Relaxed structures: amorphous SiO2/HfO2 with an oxide layer of 75% Rb and 25% Ba

Each slab has the added oxide between SiO2 below and HfO2 above. Learned potentials melted, quenched and relaxed it. DFT then relaxed only its middle, for up to 12 steps.

A slab (Ba2Hf24O101Rb6Si24), relaxed in r2SCAN:
157
Lattice="10.5 0 0 0 10.5 0 0 0 29" pbc="T T F"
O 8.869 8.301 5.015
O 10.175 5.834 5.137
O 0.759 0.532 5.273
O 0.396 3.266 5.318
O 6.502 7.397 5.263
O 6.655 10.052 5.265
O 6.299 2.237 5.402
O 8.28 4 5.417
O 0.887 8.255 5.577
Si 10.03 7.358 5.703
Si 7.415 8.677 5.66
Si 9.808 4.388 5.811
O 5.803 4.938 5.814
Si 6.811 3.659 6.008
Si 0.844 1.93 6.123
Si 6.358 0.833 6.247
Si 0.954 9.727 6.258
Si 6.037 6.415 6.458
O 2.39 1.992 6.686
O 2.43 9.941 6.926
O 4.859 0.7 6.963
O 7.738 0.859 7.145
O 4.779 7.23 7.1
O 10.222 1.77 7.323
O 9.678 7.114 7.266
O 7.6 8.695 7.302
O 10.159 9.803 7.28
Si 3.263 0.778 7.397
O 9.866 4.404 7.426
O 6.827 3.411 7.605
O 7.197 6.24 7.616
Si 9.21 0.554 7.792
Si 8.287 7.394 8.035
O 2.878 5.903 8.167
O 4.265 3.652 8.424
Si 3.914 7.117 8.443
O 1.581 3.894 8.837
Si 5.822 3.453 8.855
Si 10.469 4.069 8.877
O 3.252 0.983 8.994
Si 3.029 4.527 9.012
O 3.077 8.387 8.988
O 8.9 0.341 9.365
O 6.053 2.053 9.626
O 8.508 7.67 9.591
Rb 5.869 9.441 9.6
O 10.094 2.739 9.733
O 4.979 6.834 9.671
O 9.882 5.248 9.817
O 6.146 4.638 9.87
O 0.615 8.255 10.087
O 3.565 4.803 10.528
Si 2.235 8.404 10.476
Si 2.954 0.929 10.6
Si 5.024 5.539 10.672
Si 9.68 7.954 10.738
O 2.359 9.991 10.929
Si 8.742 0.321 10.987
O 1.846 2.035 11.049
Si 5.942 1.744 11.22
Si 0.292 2.496 11.208
O 4.432 1.083 11.349
O 7.187 0.664 11.416
Si 9.569 5.132 11.428
O 2.797 7.424 11.525
O 9.067 9.299 11.457
O 9.784 1.314 11.745
O 8.112 4.632 11.848
O 9.717 6.722 11.814
O 0.103 3.945 11.965
O 6.108 2.976 12.207
O 5.644 5.603 12.151
Si 6.722 4.453 12.729
Rb 2.768 9.931 13.958
Rb 9.627 9.979 14.233
O 6.945 4.458 14.261
O 1.288 1.557 14.408
Rb 9.185 2.655 14.517
Rb 6.241 7.263 15.194
Rb 5.535 1.887 15.34
O 7.303 9.737 15.367
Ba 2.197 6.845 15.575
O 0.603 8.74 15.772
O 4.112 8.657 15.805
O 0.385 3.824 16.125
Hf 1.569 2.158 16.217
O 3.343 3.186 16.308
O 0.001 0.942 17.115
Ba 7.589 4.458 17.118
Hf 7.347 9.961 17.234
O 7.978 1.412 17.256
O 2.502 0.37 17.419
O 5.462 0.369 17.513
O 5.25 5.679 17.472
O 9.622 6.109 17.532
O 2.295 8.259 17.645
Hf 4.112 9.296 17.644
Hf 0.621 9.49 17.567
O 2.235 5.55 17.748
O 6.143 8.363 17.913
O 5.774 3.123 17.972
Hf 3.933 4.138 18.012
Hf 0.38 4.534 18.023
O 9.037 9.008 18.05
O 1.644 2.974 18.358
O 9.368 3.373 18.733
Hf 9.262 1.444 18.845
Hf 5.615 6.801 19.121
Hf 5.631 1.551 19.164
Hf 2.268 6.998 19.245
Hf 9.361 7.19 19.176
Hf 2.366 1.378 19.273
O 4.031 8.058 19.334
O 0.582 8.225 19.336
O 3.908 2.721 19.469
O 7.529 6.13 19.51
O 0.513 0.483 19.62
O 7.475 0.587 19.63
O 4.038 0.227 19.669
O 3.965 5.537 19.712
O 0.468 5.714 19.732
O 2.241 1.601 21.327
O 5.745 1.596 21.326
O 9.249 1.6 21.331
O 5.747 6.847 21.336
O 9.252 6.849 21.335
O 2.245 6.852 21.339
O 2.248 4.324 21.535
O 5.744 4.32 21.524
O 9.249 4.323 21.53
O 2.249 9.572 21.527
O 5.75 9.569 21.521
O 9.253 9.572 21.524
Hf 0.5 0.191 21.813
Hf 3.999 0.187 21.806
Hf 7.501 0.187 21.81
Hf 0.499 5.441 21.823
Hf 3.997 5.438 21.822
Hf 7.497 5.438 21.816
Hf 2.246 2.849 22.917
Hf 5.745 2.849 22.912
Hf 9.247 2.852 22.917
Hf 2.249 8.105 22.922
Hf 5.75 8.103 22.916
Hf 9.252 8.103 22.917
O 0.497 1.558 23.287
O 3.995 1.556 23.278
O 7.496 1.556 23.283
O 0.496 4 23.349
O 3.999 3.998 23.349
O 7.494 3.998 23.339
O 0.498 6.811 23.297
O 3.999 6.81 23.293
O 7.502 6.807 23.287
O 7.5 9.25 23.338
O 0.5 9.254 23.345
O 4.002 9.252 23.34

A slab (Ba2Hf24O101Rb6Si24), relaxed in r2SCAN:
157
Lattice="10.5 0 0 0 10.5 0 0 0 29" pbc="T T F"
O 4.819 0.511 5.028
O 2.461 5.691 5.192
O 5.513 8.206 5.18
O 7.657 6.452 5.333
O 1.726 8.403 5.295
O 7.354 10.024 5.296
O 10.147 10.12 5.268
O 2.208 0.648 5.356
O 3.628 3.132 5.382
O 5.112 5.533 5.369
O 10.402 6.494 5.562
Si 5.764 9.775 5.624
Si 3.611 1.467 5.705
Si 3.704 4.766 5.795
Si 6.106 6.777 5.772
Si 1.471 6.856 5.83
Si 1.202 9.896 5.775
Si 8.765 9.824 6.113
Si 8.962 6.721 6.304
O 8.879 8.307 6.709
O 5.441 9.821 7.231
O 8.666 0.412 7.303
O 3.866 1.414 7.305
O 3.632 4.993 7.415
O 1.766 6.825 7.439
O 6.324 6.992 7.378
O 1.096 9.805 7.379
O 8.414 3.063 7.45
O 8.94 5.704 7.584
Si 5.03 0.634 8.122
Si 7.987 1.631 8.099
O 6.371 1.542 8.172
Si 3.048 6.274 8.26
Si 8.961 4.293 8.38
O 1.289 1.48 8.531
O 4.09 7.516 8.458
O 0.04 3.918 8.741
Si 5.676 7.403 8.801
Si 1.091 10.408 8.867
O 4.308 0.459 9.541
Si 0.811 2.677 9.528
O 6.024 5.996 9.523
O 8.377 1.625 9.647
Rb 9.975 7.511 9.628
O 10.203 10.245 9.628
O 2.59 5.874 9.749
O 8.305 4.518 9.837
O 6.159 8.611 9.757
O 2.044 9.434 9.798
O 2.261 3.229 9.983
O 4.784 3.936 10.572
Si 9.281 0.685 10.66
O 8.258 9.764 10.739
O 0.05 1.969 10.756
Si 5.597 5.302 10.879
Si 4.373 0.515 11.146
Si 3.358 3.386 11.105
Si 6.776 9.333 11.163
Si 2.967 6.14 11.302
Si 2.09 9.136 11.429
O 5.919 0.255 11.496
Si 8.428 4.838 11.452
O 4.552 6.349 11.591
O 2.191 7.476 11.735
O 3.736 1.925 11.766
O 9.363 6.039 11.837
O 6.831 5.058 11.857
O 3.533 9.823 11.862
O 2.73 4.65 12.029
O 8.924 0.927 12.306
O 0.907 9.698 12.27
O 8.786 3.56 12.373
O 6.703 8.475 12.482
Si 8.928 2.225 13.244
Rb 9.35 8.443 13.175
Rb 0.686 5.046 13.877
Rb 6.068 6.476 14.017
Rb 1.83 0.617 14.335
O 10.204 2.341 14.252
Rb 5.842 0.002 14.373
O 7.766 2.15 14.454
O 3.903 5.232 15.523
O 1.72 7.517 15.511
Hf 9.061 2.366 16.014
O 4.998 7.957 16.115
O 10.052 4.027 16.438
Hf 3.279 6.782 16.361
O 10.056 0.821 16.676
O 4.968 1.623 16.942
Ba 5.55 4.123 17.14
Ba 0.039 7.93 17.261
O 7.653 2.412 17.669
O 7.179 6.445 17.816
O 1.926 5.892 17.852
Hf 5.826 7.927 17.876
O 7.052 9.644 17.945
O 1.859 2.613 18.033
Hf 0.545 4.358 18.108
O 1.561 9.881 18.132
O 4.313 6.694 18.347
Hf 5.581 0.62 18.385
Hf 0.48 1.07 18.428
O 4.489 9.386 18.577
O 9.754 5.652 18.758
O 10.048 2.904 19.114
O 4.149 4.261 19.431
O 9.349 0.57 19.498
O 9.27 8.054 19.523
Hf 8.181 2.541 19.595
Hf 2.96 5.991 19.634
Hf 8.106 6.261 19.587
Hf 2.83 9.749 19.639
O 4.117 1.077 19.703
Hf 2.991 2.72 19.711
Hf 8.1 9.551 19.73
O 7.298 4.357 20.037
O 6.846 0.962 20.092
O 1.637 4.416 20.121
O 2.124 7.874 20.087
O 6.729 7.902 20.124
O 1.628 0.937 20.2
O 2.849 2.648 21.785
O 8.102 2.649 21.803
O 2.845 6.147 21.785
O 8.097 6.152 21.803
O 2.851 9.661 21.787
O 8.106 9.658 21.804
O 0.32 2.648 21.99
O 5.576 2.651 21.996
O 0.317 6.147 21.986
O 5.571 6.152 21.989
O 0.323 9.65 21.991
O 5.577 9.653 21.995
Hf 1.437 0.9 22.272
Hf 6.691 0.902 22.289
Hf 1.433 4.398 22.269
Hf 6.687 4.401 22.285
Hf 1.432 7.899 22.268
Hf 6.686 7.901 22.286
Hf 4.096 2.65 23.376
Hf 9.354 2.646 23.386
Hf 4.095 6.15 23.374
Hf 9.351 6.146 23.385
Hf 9.356 9.649 23.386
Hf 4.099 9.653 23.374
O 2.806 0.905 23.747
O 2.802 4.402 23.742
O 2.803 7.902 23.737
O 0.003 0.897 23.806
O 5.246 0.9 23.808
O 8.06 0.901 23.765
O 5.242 4.403 23.803
O 8.056 4.4 23.759
O 10.499 4.397 23.804
O 5.241 7.901 23.805
O 8.056 7.901 23.76
O 10.499 7.895 23.802

A slab (Ba2Hf24O101Rb6Si24), relaxed in r2SCAN:
157
Lattice="10.5 0 0 0 10.5 0 0 0 29" pbc="T T F"
O 3.032 5.545 5.029
O 3.666 2.724 5.106
O 1.016 7.548 5.064
O 8.821 7.913 5.33
O 10.329 9.98 5.254
O 4.324 0.111 5.49
O 6.169 8.656 5.454
O 1.853 0.997 5.637
O 6.963 6.157 5.694
Si 2.386 6.914 5.711
O 3.54 8.05 5.692
Si 10.304 8.427 5.732
O 9.912 2.078 5.75
Si 3.625 4.202 5.795
Si 3.38 1.358 5.957
Si 7.364 7.682 5.998
Si 4.714 9.126 6.035
Si 0.332 0.782 6.073
O 7.902 3.769 6.182
O 5.187 4.408 6.163
O 10.488 4.592 6.474
Si 6.7 4.818 6.54
Si 9.413 3.357 6.618
O 2.556 3.998 7.019
O 1.871 6.428 7.195
Si 1.29 4.928 7.431
O 10.494 8.426 7.363
O 6.991 0.421 7.482
O 3.558 1.579 7.564
O 7.48 7.823 7.597
O 4.841 9.188 7.636
O 0.295 0.471 7.676
O 9.469 2.91 8.178
O 6.757 5.049 8.151
Si 5.895 10.307 8.369
Si 10.331 9.633 8.452
O 4.723 3.605 8.778
Si 4.135 2.1 8.936
O 0.881 4.703 8.934
Si 7.656 8.403 9.074
O 8.864 9.498 9.089
O 5.17 0.921 9.362
Si 10.084 3.879 9.424
Si 5.773 4.648 9.392
O 6.398 9.279 9.598
O 0.758 9.319 9.783
O 8.987 4.918 9.921
Rb 3.459 8.762 9.919
O 2.933 1.988 10.015
O 4.806 5.8 10.105
O 7.783 7.212 10.136
Rb 8.012 1.304 10.475
O 6.507 3.869 10.616
O 0.245 3.185 10.762
O 10.251 7.079 10.796
Si 8.847 6.22 10.92
Si 0.199 8.588 11.191
O 2.555 4.815 11.298
Si 3.981 5.602 11.517
Si 3.294 1.581 11.563
O 4.723 2.294 11.818
Si 1.4 3.748 11.806
O 9.698 9.54 11.971
O 3.222 0.11 12.082
Si 5.855 3.439 12.08
O 3.795 7.095 12.186
O 1.514 8.363 12.192
O 2.126 2.418 12.383
O 8.344 5.936 12.365
O 4.951 4.767 12.526
Rb 7.243 8.281 12.821
O 6.863 2.818 13.086
O 0.645 4.346 13.099
Si 2.589 7.682 13.188
Ba 0.87 0.277 13.59
O 2.116 6.305 13.868
Rb 5.317 0.894 14.335
Si 1.335 4.999 14.444
O 3.057 8.711 14.358
Rb 8.574 4.153 14.451
Rb 4.549 5.923 15.122
O 2.377 3.995 15.174
O 0.175 5.483 15.406
O 8.68 0.126 15.569
O 0.35 1.918 15.569
O 9.946 8.163 15.663
O 2.891 0.757 15.909
O 6.937 7.423 15.975
Hf 8.297 8.848 16.371
Hf 2.765 9.248 16.4
Hf 2.264 2.528 16.604
O 1.972 7.489 16.594
Hf 0.185 6.775 16.93
Hf 9.913 0.962 16.968
O 8.774 5.019 17.313
O 5.537 5.134 17.372
Hf 7.153 6.151 17.526
O 4.266 8.951 17.618
O 0.982 9.987 17.588
O 3.774 3.047 17.787
O 1.023 5.021 17.898
O 8.72 2.196 17.96
O 0.839 2.268 18.028
O 8.838 7.528 17.989
O 8.046 9.948 18.1
Hf 9.946 3.759 18.339
Hf 4.483 4.506 18.997
O 0.822 7.464 19.034
O 6.459 7.181 19.112
O 3.555 6.472 19.219
Hf 4.582 8.184 19.436
Hf 1.072 9.329 19.473
Ba 6.771 1.564 19.621
Hf 7.983 8.595 19.561
Hf 1.515 5.666 19.739
O 6.072 3.992 19.983
O 2.776 4.211 20.145
O 10.143 4.506 20.098
O 2.948 9.269 20.097
O 6.228 9.444 20.114
O 9.738 9.456 20.168
O 1.085 0.405 21.778
O 4.592 0.407 21.773
O 8.095 0.401 21.782
O 1.081 5.652 21.778
O 4.59 5.652 21.774
O 8.086 5.651 21.778
O 1.085 3.128 21.966
O 4.588 3.131 21.967
O 8.085 3.123 21.967
O 1.089 8.38 21.969
O 4.593 8.382 21.958
O 8.095 8.377 21.969
Hf 2.836 4.248 22.26
Hf 6.339 4.248 22.261
Hf 9.834 4.247 22.26
Hf 2.842 9.499 22.256
Hf 6.346 9.5 22.256
Hf 9.842 9.5 22.267
Hf 1.087 1.663 23.359
Hf 4.589 1.665 23.356
Hf 8.088 1.663 23.362
Hf 1.086 6.914 23.358
Hf 4.589 6.917 23.351
Hf 8.088 6.912 23.36
O 2.844 0.375 23.723
O 6.34 0.376 23.725
O 9.842 0.374 23.739
O 2.837 5.627 23.724
O 6.339 5.626 23.73
O 9.836 5.623 23.73
O 2.837 2.816 23.787
O 6.337 2.817 23.791
O 9.836 2.815 23.787
O 2.842 8.066 23.781
O 6.337 8.067 23.781
O 9.839 8.065 23.794

A slab (Ba2Hf24O101Rb6Si24), relaxed in r2SCAN:
157
Lattice="10.5 0 0 0 10.5 0 0 0 30" pbc="T T F"
O 9.19 0.723 5.477
O 6.332 1.3 5.456
O 3.861 0.31 5.62
O 1.359 10.039 5.703
O 3.289 8.157 5.883
O 3.444 5.372 6.036
Si 7.74 1.018 6.23
Si 10.483 0.13 6.348
Si 4.929 1.329 6.31
Si 2.856 9.693 6.265
O 4.402 2.863 6.39
Si 3.821 6.833 6.662
O 5.456 6.79 6.679
O 7.414 4.981 6.949
O 1.947 3.514 7.035
Si 3.469 4.04 6.985
O 8.003 7.577 7.045
O 7.447 10.14 7.012
O 0.426 1.409 7.218
O 7.867 2.301 7.217
O 9.841 3.925 7.183
O 9.927 9.384 7.221
Si 6.879 6.454 7.374
Si 0.567 2.962 7.609
Si 8.284 3.799 7.645
Si 8.409 9.022 7.65
O 5.157 0.792 7.843
O 3.045 9.826 7.896
O 3.082 6.84 8.14
O 3.98 4.497 8.49
Rb 10.449 6.376 8.688
O 5.314 8.679 8.664
Si 4.472 10.071 8.669
O 6.716 6.516 8.993
O 0.556 2.949 9.227
O 8.104 3.951 9.237
O 8.279 9.181 9.242
Si 3.471 5.795 9.34
O 10.249 0.324 9.896
Si 5.802 7.581 9.88
O 4.481 0.269 10.123
O 2.139 5.424 10.165
O 4.508 6.571 10.27
Si 0.001 1.892 10.364
Si 9.365 9.56 10.397
O 6.367 2.414 10.665
Si 7.756 3.244 10.703
O 10.314 8.213 10.712
O 9.047 2.276 10.943
Si 5.073 1.445 11.223
O 3.768 2.466 11.249
O 6.38 8.162 11.178
O 10.438 5.069 11.441
O 1.142 1.864 11.454
Si 1.538 5.284 11.684
Rb 2.647 9.699 11.848
O 7.915 4.406 11.856
O 8.873 9.563 11.974
Si 2.476 2.477 12.255
Si 9.694 8.138 12.285
O 1.834 6.66 12.445
O 2.174 4.072 12.497
O 5.34 0.721 12.568
Si 9.215 5.16 12.557
O 8.86 6.793 12.584
Rb 5.247 7.184 13.339
O 0.282 8.433 13.439
O 2.499 1.59 13.525
Si 1.621 7.45 13.905
O 9.652 4.657 13.992
O 2.882 8.337 14.165
Ba 10.194 0.74 14.529
O 1.101 6.459 15.035
Ba 4.433 0.849 15.054
O 7.775 1.597 15.24
Rb 7.19 4.184 15.658
Hf 0.469 4.634 15.795
O 0.152 2.708 15.918
O 1.912 0.579 16.074
O 4.722 3.232 16.052
Rb 8.757 7.603 16.418
O 2.284 4.135 16.729
Hf 7.596 0.981 17.031
Rb 2.198 8.538 17.002
O 9.11 10.216 16.965
O 9.628 5.12 17.063
O 5.9 10.442 17.072
Hf 1.42 1.926 17.311
Si 3.793 3.659 17.258
O 3.329 2.35 18.193
O 4.618 4.617 18.316
O 7.856 2.619 18.385
O 0.529 0.668 18.607
O 7.261 8.116 18.631
O 0.1 8.209 18.594
O 4.182 8.459 18.671
O 0.337 3.219 18.772
Hf 9.133 4.291 18.94
O 7.184 5.187 19.016
Hf 5.798 9.583 18.979
Hf 9.54 9.858 19.036
O 7.629 0.122 19.079
Si 5.696 4.763 19.535
O 2.194 6.276 19.671
O 9.375 6.001 20.026
O 5.488 0.883 20.056
Hf 0.555 7.235 20.248
Hf 7.55 1.748 20.302
Hf 3.742 1.998 20.313
Hf 7.493 7.11 20.271
Hf 3.707 7.405 20.266
O 2.299 0.791 20.406
Hf 0.619 1.937 20.353
O 5.391 6.098 20.387
O 5.704 3.453 20.529
O 9.383 0.804 20.583
O 9 3.319 20.739
O 9.104 8.525 20.725
O 2.216 3.312 20.811
O 2.11 8.537 20.834
O 5.807 8.581 20.794
O 0.42 2.165 22.405
O 3.917 2.166 22.407
O 7.419 2.165 22.406
O 0.421 7.416 22.409
O 3.918 7.415 22.41
O 7.416 7.417 22.41
O 0.418 4.687 22.598
O 3.918 4.688 22.602
O 7.419 4.688 22.6
O 0.418 9.937 22.6
O 3.921 9.94 22.599
O 7.417 9.937 22.603
Hf 2.167 3.569 22.89
Hf 5.668 3.57 22.89
Hf 9.168 3.569 22.89
Hf 2.169 8.82 22.893
Hf 5.667 8.818 22.896
Hf 9.168 8.819 22.894
Hf 0.419 0.904 23.986
Hf 3.92 0.904 23.988
Hf 7.419 0.903 23.989
Hf 0.419 6.153 23.988
Hf 3.918 6.153 23.991
Hf 7.418 6.153 23.989
O 2.167 2.193 24.363
O 5.669 2.188 24.358
O 9.168 2.189 24.359
O 2.166 5.002 24.417
O 5.669 4.998 24.419
O 9.169 5 24.417
O 2.168 7.444 24.366
O 5.665 7.439 24.365
O 9.168 7.44 24.363
O 5.668 10.247 24.424
O 9.169 10.25 24.421
O 2.17 10.254 24.416

A slab (Ba2Hf24O101Rb6Si24), relaxed in r2SCAN:
157
Lattice="10.5 0 0 0 10.5 0 0 0 30" pbc="T T F"
O 3.067 4.83 5.483
O 5.625 4.54 5.603
O 4.667 7.1 5.551
O 2.52 8.545 5.678
O 5.421 1.825 5.864
O 1.335 2.779 5.893
O 0.708 10.421 5.935
Si 4.436 5.567 5.997
O 0.04 7.7 6.013
O 4.965 9.688 5.996
O 9.241 5.176 6.123
Si 4.02 8.399 6.287
O 3.071 0.876 6.384
O 7.597 3.036 6.362
Si 1.106 8.886 6.395
Si 1.522 1.25 6.498
Si 5.995 3.208 6.468
Si 2.011 4.146 6.525
Si 4.64 0.647 6.629
Si 10.241 6.297 6.791
O 1.077 5.396 6.979
Si 8.636 4.002 7.093
O 4.352 5.691 7.618
O 9.753 3.099 7.834
O 2.792 3.655 7.878
O 3.855 8.33 7.917
O 1.115 1.322 8.043
O 5.402 3.393 7.992
O 1.316 8.785 8.022
O 5.012 0.699 8.214
O 7.817 4.798 8.249
O 9.558 6.74 8.21
Si 4.153 4.334 8.477
Si 10.461 2.067 8.852
Si 2.661 8.774 8.939
Si 8.626 5.834 9.179
O 9.347 0.929 9.287
O 2.934 10.264 9.525
O 7.937 9.116 9.622
Si 4.418 0.455 9.721
O 4.071 4.73 10.014
O 9.803 5.047 10.076
O 0.391 2.704 10.227
O 7.568 6.38 10.241
O 2.402 7.84 10.195
O 5.301 9.669 10.239
Si 8.866 10.293 10.303
O 4.423 1.657 10.725
Rb 6.855 3.165 10.693
Si 6.753 9.38 10.763
Si 0.169 4.086 11.128
O 10.042 9.656 11.208
O 7.583 0.245 11.296
O 1.832 4.277 11.35
Si 3.31 4.898 11.454
Si 7.596 6.815 11.823
Si 2.521 7.832 11.808
O 6.694 8.17 11.825
Rb 1.832 1.098 12.004
O 3.005 6.343 12.063
O 9.094 7.272 12.257
O 3.618 8.842 12.449
O 9.961 3.878 12.496
O 4.502 4.419 12.467
O 1.075 8.053 12.487
Si 10.039 8.618 12.525
O 6.952 5.574 12.665
Si 5.481 5.341 13.481
Rb 5.334 1.615 13.619
O 5.06 6.88 13.589
Si 4.506 8.402 13.817
O 9.701 9.334 13.873
O 5.551 9.483 14.285
Rb 0.263 5.763 14.498
O 5.555 4.402 14.769
O 3.256 8.14 14.858
O 2.76 5.507 15.571
Ba 8.012 9.5 15.846
Si 3.392 6.946 15.978
Rb 1.07 9.66 16.076
Rb 8.134 3.924 16.183
O 4.912 6.524 16.308
Hf 4.26 4.379 16.61
O 9.37 1.032 16.742
O 9.233 7.415 16.774
O 2.92 2.952 17.037
O 5.665 3.039 17.165
O 2.651 7.631 17.244
Ba 6.075 7.099 18.425
O 7.392 0.291 18.508
O 3.944 5.359 18.475
O 1.023 0.415 18.556
Hf 9.493 1.488 18.58
O 8 5.434 18.587
Hf 9.473 6.846 18.614
O 4.208 0.949 18.718
Hf 6.113 1.916 18.742
Hf 2.338 2.04 18.679
O 0.467 2.916 18.689
O 0.727 5.631 18.685
O 7.963 2.808 18.779
Hf 2.189 6.991 19.061
O 0.499 8.129 19.309
O 8.27 8.21 19.427
O 2.819 8.749 19.961
O 2.593 3.399 20.14
O 5.824 3.375 20.09
O 5.719 8.862 20.078
Hf 0.946 9.844 20.233
Hf 0.564 4.313 20.286
Hf 7.82 4.36 20.262
Hf 4.285 4.645 20.343
Hf 7.523 9.783 20.253
Hf 4.25 10.147 20.304
O 9.519 0.246 20.416
O 9.464 3.259 20.747
O 5.952 5.828 20.74
O 9.511 5.812 20.71
O 2.437 0.717 20.756
O 6.009 0.804 20.75
O 2.57 5.953 20.762
O 4.236 4.749 22.39
O 7.736 4.75 22.388
O 0.739 4.751 22.389
O 0.738 10.001 22.387
O 4.237 9.999 22.388
O 7.738 10 22.385
O 0.739 2.028 22.581
O 4.239 2.027 22.582
O 7.738 2.027 22.581
O 0.739 7.277 22.582
O 4.238 7.276 22.585
O 7.739 7.276 22.581
Hf 2.488 0.914 22.872
Hf 5.987 0.914 22.871
Hf 9.489 0.914 22.87
Hf 2.487 6.163 22.874
Hf 5.988 6.163 22.873
Hf 9.489 6.163 22.872
Hf 0.739 3.499 23.971
Hf 4.239 3.498 23.973
Hf 7.738 3.499 23.972
Hf 4.239 8.749 23.972
Hf 7.739 8.749 23.969
Hf 0.738 8.75 23.972
O 2.485 4.794 24.348
O 5.988 4.795 24.347
O 9.488 4.792 24.345
O 2.486 10.044 24.345
O 5.989 10.045 24.344
O 9.486 10.043 24.342
O 2.489 2.352 24.396
O 5.988 2.353 24.396
O 9.488 2.352 24.395
O 2.488 7.603 24.397
O 5.99 7.604 24.395
O 9.488 7.602 24.396

A slab (Ba2Hf24O101Rb6Si24), relaxed in r2SCAN:
157
Lattice="10.5 0 0 0 10.5 0 0 0 29" pbc="T T F"
O 4.816 9.271 5.018
O 5.303 1.534 5.144
O 2.946 6.941 5.241
O 7.318 10.379 5.229
O 1.127 8.597 5.332
O 5.71 4.229 5.445
Si 5.718 0.02 5.591
O 1.994 0.681 5.661
O 5.503 6.865 5.726
Si 4.252 7.87 5.733
O 0.053 6.23 5.808
O 7.854 5.862 5.943
Si 1.434 7.113 5.927
O 9.991 10.393 5.935
Si 5.011 2.874 6.026
O 3.381 3.003 5.992
O 0.699 2.908 6.101
Si 8.499 0.38 6.241
O 8.59 2.023 6.218
Si 6.28 5.552 6.232
Si 1.025 9.971 6.16
Si 2.096 2.129 6.417
Si 9.253 5.872 6.776
Si 9.8 2.844 6.948
O 5.594 0.103 7.214
O 3.852 8.416 7.2
O 9.397 4.352 7.314
O 1.685 7.072 7.546
O 5.571 2.79 7.57
O 1.512 9.627 7.69
O 8.112 10.235 7.684
O 6.005 5.307 7.833
O 2.183 1.842 8.022
O 9.069 6.907 8.039
Si 2.499 8.381 8.082
O 10.091 1.973 8.285
Si 6.66 10.375 8.396
Si 5.738 3.947 8.709
O 6.521 8.676 8.808
Si 0.963 1.917 9.147
O 4.43 4.268 9.594
Si 9.477 7.042 9.607
O 6.985 3.844 9.733
O 2.54 8.236 9.676
O 6.362 0.589 9.787
O 0.454 6.405 9.807
O 0.66 0.669 10.145
O 1.242 3.203 10.1
Si 6.586 7.718 10.116
O 7.915 6.497 10.171
O 9.425 4.331 10.351
O 5.352 6.719 10.37
O 9.595 8.402 10.473
Si 1.758 7.054 10.556
Si 7.918 4.724 10.772
Si 4.397 5.416 10.829
O 2.869 5.954 10.785
Rb 4.055 1.874 11.013
O 8.487 0.422 11.142
Si 0.153 3.714 11.282
O 6.799 8.8 11.307
Si 6.927 10.474 11.284
Si 10.06 0.736 11.405
O 10.133 2.268 11.9
O 1.24 7.776 11.908
Si 10.215 8.456 12.064
O 4.752 4.785 12.201
O 7.649 4.759 12.283
O 0.067 10.028 12.348
O 6.011 0.549 12.405
O 0.7 4.652 12.402
O 9.346 7.728 13.136
Rb 3.68 8.851 13.295
Rb 2.888 3.617 13.713
Rb 7.411 2.541 13.81
Rb 6.439 6.248 14.065
O 9.628 1.302 14.624
Ba 0.009 5.968 14.696
O 4.994 2.255 15.275
O 2.15 0.359 15.355
Rb 8.104 9.618 15.445
O 2.506 7.337 15.468
O 4.296 5.151 15.57
O 4.799 9.396 15.817
Hf 0.416 1.594 15.887
O 1.245 3.469 15.914
Hf 4.013 0.681 16.106
O 10.353 8.069 16.199
Si 3.422 6.296 16.304
O 6.992 4.326 16.352
Hf 5.121 3.578 16.699
Hf 1.452 8.976 16.668
O 0.179 0.08 17.308
O 9.748 2.543 17.394
O 2.516 5.427 17.372
O 4.37 7.068 17.381
O 6.129 0.337 17.466
O 9.8 5.152 17.479
O 3.692 2.199 17.575
O 3.172 10.103 17.726
Hf 0.966 4.125 17.841
Hf 5.137 9.092 17.91
Hf 8.179 3.938 17.969
O 6.844 7.981 18.069
O 6.188 3.036 18.346
O 1.7 7.948 18.343
Ba 9.594 7.551 18.813
Hf 10.01 1.181 19.049
O 1.287 2.449 18.96
Hf 2.848 1.061 19.14
Hf 6.667 1.26 19.169
Hf 6.091 6.545 19.24
Hf 2.933 6.598 19.168
O 8.376 2.488 19.407
O 7.818 5.386 19.381
O 4.59 5.252 19.514
O 8.309 10.461 19.519
O 4.782 0.243 19.626
O 1.352 5.293 19.595
O 4.614 7.949 19.615
O 1.177 0.017 19.686
O 2.944 1.231 21.252
O 6.44 1.227 21.253
O 9.944 1.226 21.258
O 2.946 6.481 21.259
O 6.441 6.477 21.262
O 9.941 6.477 21.262
O 9.941 9.201 21.449
O 9.944 3.95 21.453
O 2.938 3.954 21.454
O 6.44 3.953 21.453
O 2.94 9.205 21.457
O 6.442 9.2 21.452
Hf 1.191 5.065 21.747
Hf 4.69 5.067 21.747
Hf 8.193 5.067 21.744
Hf 1.19 10.317 21.739
Hf 4.693 10.315 21.74
Hf 8.191 10.316 21.739
Hf 2.941 2.478 22.839
Hf 6.439 2.479 22.837
Hf 9.942 2.48 22.84
Hf 2.941 7.731 22.844
Hf 6.442 7.729 22.844
Hf 9.942 7.733 22.841
O 1.199 1.185 23.212
O 4.693 1.185 23.211
O 8.184 1.188 23.209
O 1.197 6.437 23.216
O 4.692 6.434 23.221
O 8.193 6.437 23.217
O 1.189 3.625 23.272
O 4.687 3.625 23.268
O 8.193 3.627 23.264
O 1.187 8.878 23.266
O 4.693 8.874 23.265
O 8.192 8.878 23.265
